Relaxed structures: Pm-3m YZn(110) on F-43m NbRuSb(110)

3 cells of YZn(110) on 2 of NbRuSb(110), with [1-11] along [001]; the film is strained by −0.1% and −0.1% in the plane and +0.1% along its normal. The learned potential PET-MAD placed the film on the substrate, for up to three pairs of terminations. DFT then relaxed up to 6 Å on each side of the interface, with the rest of the substrate held and the rest of the film rigid, and the same atoms of each slab alone.

The interface (22 Nb, 22 Ru, 22 Sb, 15 Y and 15 Zn atoms), relaxed in r2SCAN+rVV10:
96
Lattice="0 6.1499 0 -8.6973 0 0 0 0 48" pbc="T T F"
Sb -4.35 3.187 6.865
Sb -0.001 3.187 6.865
Nb -4.349 0.055 7.153
Nb 0 0.055 7.153
Ru -6.52 1.536 7.175
Ru -2.171 1.536 7.175
Nb -6.522 3.064 9.121
Nb -2.174 3.064 9.121
Ru -4.349 4.665 9.18
Ru 0 4.665 9.18
Sb -6.522 6.14 9.246
Sb -2.174 6.14 9.246
Sb -4.349 3.084 11.339
Sb 0 3.084 11.339
Nb -4.348 0.014 11.383
Nb 0 0.014 11.383
Ru -6.524 1.543 11.383
Ru -2.175 1.543 11.383
Sb -6.523 0 13.53
Sb -2.174 0 13.53
Nb -6.523 3.075 13.53
Nb -2.174 3.075 13.53
Ru -4.349 4.612 13.53
Ru 0 4.612 13.53
Nb -4.349 0 15.705
Nb 0 0 15.705
Ru -6.523 1.538 15.705
Ru -2.174 1.538 15.705
Sb -4.349 3.075 15.705
Sb 0 3.075 15.705
Sb -6.523 0 17.879
Sb -2.174 0 17.879
Nb -6.523 3.075 17.879
Nb -2.174 3.075 17.879
Ru -4.349 4.612 17.879
Ru 0 4.612 17.879
Nb -4.349 0 20.053
Nb 0 0 20.053
Ru -6.523 1.538 20.053
Ru -2.174 1.538 20.053
Sb -4.349 3.075 20.053
Sb 0 3.075 20.053
Sb -6.523 0 22.227
Sb -2.174 0 22.227
Nb -6.523 3.075 22.227
Nb -2.174 3.075 22.227
Ru -4.349 4.612 22.227
Ru 0 4.612 22.227
Ru -6.529 1.535 24.417
Ru -2.171 1.539 24.398
Sb -4.35 3.063 24.389
Sb -0.001 3.067 24.388
Nb -8.694 6.143 24.4
Nb -4.35 6.145 24.394
Ru -4.349 4.627 26.522
Sb -2.18 6.142 26.545
Nb -6.536 3.064 26.577
Nb -2.167 3.078 26.572
Ru 0 4.605 26.553
Sb -6.515 6.138 26.591
Nb -0.037 0.014 28.702
Nb -4.288 0.094 28.744
Ru -2.188 1.516 28.712
Sb -4.416 3.137 28.681
Ru -6.557 1.434 28.804
Sb -0.003 3.144 28.78
Y -6.132 4.787 30.819
Zn -2.495 0.099 30.988
Zn -0.28 4.666 31.063
Zn -5.579 1.654 31.18
Y -2.818 3.188 31.187
Y -8.534 1.457 31.344
Y -4.154 0.814 33.578
Zn -7.012 6.131 33.57
Y -6.964 3.054 33.747
Y -1.193 5.111 33.713
Zn -1.402 2.012 33.762
Zn -4.173 3.949 33.75
Zn -2.704 0.009 36.177
Y -8.502 1.034 36.177
Zn -5.603 2.059 36.177
Y -2.704 3.084 36.177
Zn -8.502 4.109 36.177
Y -5.603 5.134 36.177
Zn -7.048 0.011 38.72
Y -4.152 1.031 38.669
Zn -1.25 2.061 38.72
Y -7.051 3.081 38.669
Zn -4.149 4.111 38.72
Y -1.253 5.131 38.669
Zn -2.705 0.007 41.113
Zn -5.604 2.057 41.113
Zn -8.503 4.107 41.113
Y -8.503 1.034 41.168
Y -2.704 3.084 41.168
Y -5.604 5.134 41.168

The strained slab of Pm-3m YZn(110) alone (15 Y and 15 Zn atoms), relaxed in r2SCAN+rVV10:
30
Lattice="0 6.1499 0 -8.6973 0 0 0 0 23.04" pbc="T T F"
Y -8.532 1.038 6.54
Y -2.734 3.091 6.54
Y -5.633 5.138 6.54
Zn -2.734 0.014 6.632
Zn -5.632 2.062 6.632
Zn -8.532 4.113 6.632
Zn -7.081 0.014 8.974
Y -4.181 1.038 9.047
Zn -1.283 2.065 8.974
Y -7.081 3.087 9.047
Zn -4.182 4.114 8.975
Y -1.282 5.139 9.047
Zn -2.735 0.013 11.527
Y -8.533 1.038 11.527
Zn -5.634 2.063 11.527
Y -2.735 3.088 11.527
Zn -8.533 4.113 11.527
Y -5.634 5.138 11.527
Y -4.183 1.035 14.019
Y -7.082 3.085 14.019
Y -1.284 5.135 14.019
Zn -7.079 0.015 14.07
Zn -1.281 2.064 14.07
Zn -4.18 4.114 14.07
Zn -2.736 0.011 16.462
Y -8.534 1.038 16.517
Zn -5.635 2.061 16.462
Y -2.735 3.088 16.517
Zn -8.534 4.111 16.462
Y -5.634 5.138 16.517
